Relaxed structures from a DFT study of the Σ9 (221)[1-10] symmetric tilt grain boundary in CsCl-type IrAl

They can include metastable forms and reference structures, such as a clean host or a free molecule. Learned potentials proposed many of the starting structures, and made any amorphous part.

One form of the boundary (IrAl), relaxed in r2SCAN:
{"group": "Cmcm", "cell": {"a": 4.234, "b": 12.701, "c": 26.905}, "sites": [["Al", "4a", 0, 0, 0], ["Al", "4c", 0, 0.3072, 0.25], ["Al", "4c", 0, 0.4423, 0.75], ["Al", "8f", 0, 0.1109, 0.6505], ["Al", "8f", 0, 0.1137, 0.1868], ["Al", "8f", 0, 0.2223, 0.0378], ["Al", "8f", 0, 0.3335, 0.6114], ["Al", "8f", 0, 0.4429, 0.0736], ["Ir", "4c", 0, 0.0617, 0.75], ["Ir", "8f", 0, 0.0538, 0.0928], ["Ir", "8f", 0, 0.1664, 0.5545], ["Ir", "8f", 0, 0.2744, 0.7], ["Ir", "8f", 0, 0.2785, 0.1278], ["Ir", "8f", 0, 0.3892, 0.5191], ["Ir", "8f", 0, 0.4968, 0.1654]]}

One form of the boundary (50 Al and 50 Ir atoms), relaxed in r2SCAN:
100
Lattice="8.4672 0 0 2.1168 6.3504 0 0 0 26.0693" pbc="T T T"
Ir 5.271 5.105 0.434
Ir 9.519 5.101 0.444
Al 7.395 3.713 0.949
Al 3.162 3.701 1.004
Ir 1.04 2.291 1.462
Ir 5.284 2.298 1.461
Al 3.163 0.912 1.933
Al 7.391 0.879 1.975
Ir 3.17 5.819 2.418
Ir 7.381 5.815 2.397
Al 5.277 4.394 2.982
Al 9.513 4.395 2.971
Ir 7.397 3.034 3.382
Ir 3.163 3.024 3.469
Al 1.085 1.55 4.068
Al 5.242 1.595 4.067
Ir 3.17 0.159 4.268
Ir 7.378 0.144 4.351
Al 3.137 5.119 5.238
Ir 9.468 3.735 5.452
Ir 5.361 3.818 5.499
Al 7.403 2.144 5.639
Al 7.478 5.391 5.654
Ir 3.183 0.425 6.716
Al 1.165 1.873 7.093
Al 5.175 1.902 7.099
Ir 3.162 3.414 7.503
Ir 7.436 3.438 7.622
Al 9.554 4.929 7.803
Al 5.289 4.731 8.007
Ir 3.183 6.201 8.576
Ir 7.433 6.21 8.563
Al 7.423 1.222 8.86
Al 3.185 1.287 9.062
Ir 1.06 2.694 9.526
Ir 5.316 2.681 9.548
Al 3.178 4.074 9.973
Al 7.429 4.101 10.041
Ir 9.541 5.487 10.51
Ir 5.304 5.471 10.565
Al 5.313 0.538 10.997
Al 1.063 0.552 10.988
Ir 3.187 1.961 11.507
Ir 7.423 1.958 11.494
Al 5.307 3.365 12.025
Al 9.536 3.372 12.006
Ir 3.18 4.774 12.506
Ir 7.43 4.77 12.516
Al 5.301 6.187 13.024
Al 9.542 6.189 13
Ir 1.065 1.249 13.478
Ir 5.313 1.246 13.468
Al 3.189 2.638 13.984
Al 7.422 2.65 14.039
Ir 5.3 4.052 14.495
Ir 9.544 4.059 14.497
Al 7.421 5.438 14.967
Al 3.193 5.471 15.01
Ir 3.203 0.536 15.432
Ir 7.414 0.532 15.452
Al 1.071 1.956 16.006
Al 5.307 1.956 16.017
Ir 3.187 3.317 16.416
Ir 7.421 3.326 16.504
Al 5.342 4.755 17.101
Al 9.499 4.801 17.103
Ir 7.414 6.191 17.302
Ir 3.206 6.207 17.386
Al 7.447 1.231 18.273
Ir 5.223 2.533 18.534
Ir 1.116 2.615 18.487
Al 3.106 0.959 18.689
Al 3.181 4.207 18.673
Ir 7.401 5.925 19.751
Al 5.409 4.448 20.134
Al 9.419 4.478 20.127
Ir 7.422 2.937 20.538
Ir 3.148 2.912 20.656
Al 1.03 1.422 20.837
Al 5.295 1.62 21.041
Ir 3.151 0.14 21.598
Ir 7.401 0.149 21.61
Al 3.161 5.128 21.895
Al 7.399 5.063 22.096
Ir 5.268 3.669 22.583
Ir 9.524 3.656 22.561
Al 7.406 2.277 23.008
Al 3.155 2.249 23.076
Ir 1.043 0.864 23.545
Ir 5.28 0.88 23.6
Al 5.271 5.813 24.032
Al 9.521 5.798 24.022
Ir 3.161 4.392 24.529
Ir 7.397 4.389 24.542
Al 1.048 2.978 25.04
Al 5.277 2.985 25.06
Ir 7.404 1.576 25.541
Ir 3.154 1.581 25.551
Al 1.042 0.161 26.034
Al 5.283 0.163 26.059

One form of the boundary (IrAl), relaxed in r2SCAN:
{"group": "Cmc2_1", "cell": {"a": 4.234, "b": 12.701, "c": 24.91}, "sites": [["Al", "4a", 0, 0.0125, 0.4879], ["Al", "4a", 0, 0.1017, 0.7917], ["Al", "4a", 0, 0.1084, 0.1437], ["Al", "4a", 0, 0.126, 0.6878], ["Al", "4a", 0, 0.1301, 0.3265], ["Al", "4a", 0, 0.2098, 0.9462], ["Al", "4a", 0, 0.234, 0.5271], ["Al", "4a", 0, 0.3233, 0.1128], ["Al", "4a", 0, 0.3292, 0.7335], ["Al", "4a", 0, 0.3476, 0.3652], ["Al", "4a", 0, 0.4324, 0.9066], ["Al", "4a", 0, 0.457, 0.5685], ["Ir", "4a", 0, 0.042, 0.8888], ["Ir", "4a", 0, 0.0561, 0.2361], ["Ir", "4a", 0, 0.0674, 0.5872], ["Ir", "4a", 0, 0.1549, 0.0452], ["Ir", "4a", 0, 0.1795, 0.4274], ["Ir", "4a", 0, 0.2648, 0.8477], ["Ir", "4a", 0, 0.2857, 0.6249], ["Ir", "4a", 0, 0.2973, 0.266], ["Ir", "4a", 0, 0.3766, 0.0075], ["Ir", "4a", 0, 0.4013, 0.4669], ["Ir", "4a", 0, 0.4838, 0.8094], ["Ir", "4a", 0, 0.4935, 0.1669]]}

One form of the boundary (IrAl), relaxed in r2SCAN:
{"group": "Cmc2_1", "cell": {"a": 4.234, "b": 12.701, "c": 24.911}, "sites": [["Al", "4a", 0, 0.0431, 0.388], ["Al", "4a", 0, 0.0675, 0.0499], ["Al", "4a", 0, 0.1525, 0.5913], ["Al", "4a", 0, 0.1708, 0.223], ["Al", "4a", 0, 0.1766, 0.8437], ["Al", "4a", 0, 0.2661, 0.4293], ["Al", "4a", 0, 0.2901, 0.0103], ["Al", "4a", 0, 0.37, 0.6299], ["Al", "4a", 0, 0.3741, 0.2687], ["Al", "4a", 0, 0.3915, 0.8128], ["Al", "4a", 0, 0.3983, 0.1648], ["Al", "4a", 0, 0.4876, 0.4686], ["Ir", "4a", 0, 0.0064, 0.7896], ["Ir", "4a", 0, 0.0161, 0.1471], ["Ir", "4a", 0, 0.0988, 0.4895], ["Ir", "4a", 0, 0.1233, 0.949], ["Ir", "4a", 0, 0.2029, 0.6905], ["Ir", "4a", 0, 0.2144, 0.3316], ["Ir", "4a", 0, 0.2351, 0.1088], ["Ir", "4a", 0, 0.3206, 0.5291], ["Ir", "4a", 0, 0.345, 0.9113], ["Ir", "4a", 0, 0.4327, 0.3693], ["Ir", "4a", 0, 0.4439, 0.7204], ["Ir", "4a", 0, 0.4579, 0.0677]]}

One form of the boundary (48 Al and 48 Ir atoms), relaxed in r2SCAN:
96
Lattice="8.4672 0 0 2.1168 6.3504 0 0 0 25.0149" pbc="T T T"
Al 2.119 3.532 0.296
Al 6.348 3.531 0.287
Ir 4.232 2.112 0.738
Ir 8.467 2.128 0.767
Al 2.116 0.706 1.311
Al 6.35 0.708 1.301
Ir 2.106 5.66 1.754
Ir 6.359 5.661 1.758
Al 4.233 4.271 2.294
Al 8.467 4.254 2.371
Ir 2.1 2.857 2.737
Ir 6.365 2.857 2.726
Al 4.219 1.501 3.237
Al 8.478 1.535 3.275
Ir 2.113 0.052 3.727
Ir 6.348 0.061 3.746
Al 2.036 4.883 4.227
Al 6.451 4.869 4.234
Ir 4.25 3.625 4.691
Ir 4.226 0.666 5.532
Ir 8.46 0.666 5.543
Al 2.11 2.161 5.499
Al 6.344 2.161 5.576
Ir 8.484 3.625 6.384
Al 2.218 4.869 6.841
Al 6.27 4.883 6.848
Ir 2.115 0.061 7.328
Ir 6.347 0.052 7.348
Al 4.244 1.535 7.8
Al 8.453 1.501 7.838
Ir 2.131 2.857 8.349
Ir 6.333 2.857 8.337
Al 4.233 4.254 8.703
Al 8.466 4.271 8.78
Ir 2.126 5.661 9.317
Ir 6.34 5.66 9.321
Al 2.116 0.708 9.773
Al 6.35 0.706 9.764
Ir 4.233 2.128 10.308
Ir 8.466 2.112 10.336
Al 2.114 3.531 10.788
Al 6.352 3.532 10.779
Ir 4.227 4.939 11.287
Ir 8.474 4.946 11.29
Al 4.229 0.007 11.785
Al 2.122 6.343 11.797
Ir 2.123 1.412 12.295
Ir 6.343 1.405 12.293
Al 4.236 2.819 12.794
Al 8.465 2.818 12.803
Ir 6.352 4.238 13.246
Ir 2.117 4.222 13.274
Al 4.234 5.643 13.809
Al 8.468 5.645 13.818
Ir 4.225 0.69 14.265
Ir 8.478 0.69 14.261
Al 6.351 2.079 14.802
Al 2.117 2.096 14.879
Ir 4.219 3.494 15.233
Ir 8.484 3.494 15.245
Al 6.365 4.849 15.744
Al 2.106 4.816 15.782
Ir 8.47 6.298 16.234
Ir 4.236 6.29 16.254
Al 4.133 1.482 16.741
Al 8.548 1.467 16.734
Ir 6.334 2.725 17.198
Al 8.474 4.189 18.006
Ir 6.357 5.685 18.039
Al 4.24 4.189 18.083
Ir 2.124 5.685 18.05
Ir 2.1 2.725 18.891
Al 8.366 1.482 19.348
Al 4.314 1.467 19.355
Ir 8.469 6.29 19.836
Ir 4.237 6.298 19.856
Al 2.131 4.849 20.345
Al 6.34 4.816 20.307
Ir 4.251 3.494 20.845
Ir 8.453 3.494 20.856
Al 6.351 2.096 21.211
Al 2.118 2.079 21.288
Ir 4.244 0.69 21.828
Ir 8.458 0.69 21.824
Al 4.234 5.645 22.271
Al 8.468 5.643 22.281
Ir 2.118 4.238 22.844
Ir 6.351 4.222 22.815
Al 4.232 2.818 23.286
Al 8.47 2.819 23.295
Ir 2.11 1.405 23.797
Ir 6.357 1.412 23.794
Al 8.462 0.007 24.304
Al 6.355 6.343 24.293
Ir 4.241 4.946 24.8
Ir 8.461 4.939 24.803

The cleaved cell (26 Al and 26 Ir atoms, net moment 0.5 μB), relaxed in r2SCAN:
52
Lattice="4.2336 0 0 2.1168 6.3504 0 0 0 39.905" pbc="T T F"
Ir 1.06 0.508 7.171
Al 3.177 1.799 7.424
Ir 5.294 3.187 8.093
Al 3.177 4.617 8.323
Ir 5.294 5.969 9.003
Al 1.06 1.061 9.49
Ir 3.177 2.487 10.017
Al 5.294 3.89 10.452
Ir 3.177 5.28 10.999
Al 3.177 0.344 11.415
Ir 1.06 1.758 11.976
Al 3.177 3.167 12.457
Ir 5.294 4.575 12.977
Al 3.177 5.993 13.463
Ir 3.177 1.051 13.937
Al 1.06 2.442 14.437
Ir 3.177 3.853 14.959
Al 5.294 5.284 15.45
Ir 1.06 0.353 15.902
Al 3.177 1.758 16.496
Ir 1.06 3.126 16.912
Al 3.177 4.611 17.479
Ir 5.294 6.037 17.84
Al 1.06 0.73 19.17
Ir 3.177 2.392 19.184
Al 5.294 3.907 19.184
Ir 5.294 6.041 20.527
Al 3.177 4.62 20.882
Ir 1.06 3.135 21.459
Al 3.177 1.769 21.858
Ir 1.06 0.364 22.462
Al 5.294 5.291 22.913
Ir 3.177 3.861 23.409
Al 1.06 2.453 23.931
Ir 3.177 1.065 24.429
Al 3.177 6.004 24.887
Ir 5.294 4.587 25.391
Al 3.177 3.174 25.919
Ir 1.06 1.767 26.406
Al 3.177 0.365 26.917
Ir 3.177 5.305 27.366
Al 5.294 3.898 27.889
Ir 3.177 2.478 28.384
Al 1.06 1.065 28.941
Ir 5.294 6.004 29.357
Al 3.177 4.604 29.876
Ir 5.294 3.198 30.303
Al 3.177 1.742 31.087
Ir 1.06 0.382 31.359
Al 5.294 5.42 32.058
Ir 3.177 3.955 32.225
Al 1.06 2.557 32.734
